Relaxed structures: Fm-3m Ir(110) on R-3m CuAlO2(01-12)

3 cells of Ir(110) on 2 of CuAlO2(01-12), with [1-10] along [2-1-10]; the film is strained by +4.6% and +2.3% in the plane and −1.4% along its normal. The learned potential PET-MAD placed the film on the substrate, for up to three pairs of terminations. DFT then relaxed up to 6 Å on each side of the interface, with the rest of the substrate held and the rest of the film rigid, and the same atoms of each slab alone.

The strained slab of Fm-3m Ir(110) alone (Ir27), relaxed in r2SCAN+rVV10:
27
Lattice="2.8343 0 0 0 11.7613 0 0 0 24" pbc="T T F"
Ir 2.827 3.27 6.814
Ir 2.828 7.19 6.814
Ir 2.827 11.111 6.814
Ir 1.41 1.31 7.943
Ir 1.41 5.23 7.943
Ir 1.41 9.15 7.943
Ir 2.827 3.27 9.357
Ir 2.827 7.191 9.357
Ir 2.827 11.111 9.357
Ir 1.41 1.31 10.668
Ir 1.41 5.231 10.668
Ir 1.411 9.151 10.668
Ir 2.827 3.27 12.004
Ir 2.827 7.19 12.004
Ir 2.827 11.111 12.004
Ir 1.41 1.309 13.316
Ir 1.41 5.23 13.316
Ir 1.41 9.15 13.316
Ir 2.83 3.271 14.667
Ir 2.83 7.192 14.667
Ir 2.83 11.112 14.667
Ir 1.413 1.309 16.078
Ir 1.413 5.23 16.078
Ir 1.413 9.15 16.078
Ir 2.829 3.269 17.211
Ir 2.829 7.189 17.211
Ir 2.829 11.11 17.211
